Cubic FrCdI3 from first principles

This crystal was built from FrCdCl3 (Pm-3m; itself a constructed crystal) by replacing Cl by I.

How was it computed?
The geometry is from HSE06 (our DFT code, 480 eV cutoff) under symmetry constraints. Values from r2SCAN (our DFT code) and LDA+SOC (our DFT code) follow a separate relaxation.

Computing times, on virtual CPUs of a shared AMD EPYC server
Method | k-points | One run
HSE06 (our DFT code) | 7×7×7 | 28 s on 12 CPUs
HSE06 (VASP) | 3×3×3 | not given
r2SCAN (our DFT code) | 7×7×7 | 33 s on 1 CPU
LDA+SOC (our DFT code) | 7×7×7 | 43 s on 1 CPU
LAK (VASP) | 7×7×7 | not given
One run is the wall time to compute the 5-atom cell from scratch, at fixed geometry with those k-points, plus any analysis of its bands, orbitals and charges, which differs between methods. Semilocal runs correct the energies, forces and stresses of HSE06 (VASP) for a coarse k-mesh, and a single run's time leaves them out.

The formation energy's elemental references include the I2 molecule. The density of states is a broadened average over interpolated bands, and can be 20% or more from the value at the Fermi level itself.

Where are the atoms?
The crystal is cubic (Pm-3m). Its primitive cell in extended XYZ format, in Å:
5
Lattice="4.2473 0 4.2473 4.2473 0 -4.2473 0 6.0066 0" pbc="T T T"
I 2.124 3.003 -2.124
I 2.124 3.003 2.124
I 4.247 0 0
Cd 4.247 3.003 0
Fr 0 0 0

What does the calculation predict?
Band gap (eV): HSE06 gives 0.57, r2SCAN gives 0.17, LDA+SOC gives 0.00
Formation energy (eV/atom): HSE06 gives −1.132, r2SCAN gives −1.258, LDA+SOC gives −1.212
Volume per atom (Å³): HSE06 gives 43.34, r2SCAN gives 43.13, LDA+SOC gives 39.25
Bulk modulus (GPa): LDA+SOC gives 27
Density of states within 0.4 eV of E_F (states/eV per atom): LDA+SOC gives 0.36

In HSE06 the gap is indirect; the conduction edge is mainly Cd s. OptPBE-vdW in the program VASP disagrees on the density of states within 0.4 eV of E_F, giving 0.68 states/eV per atom. All-electron LDA in the program Elk disagrees on the density of states within 0.4 eV of E_F, giving 0.64 states/eV per atom.

What is known of its stability?
At 0 K, PBEsol in the program VASP finds no imaginary vibration at the zone centre, though the machine-learned potential PET-MAD-S 1.6 finds a vibration that is very soft or unstable.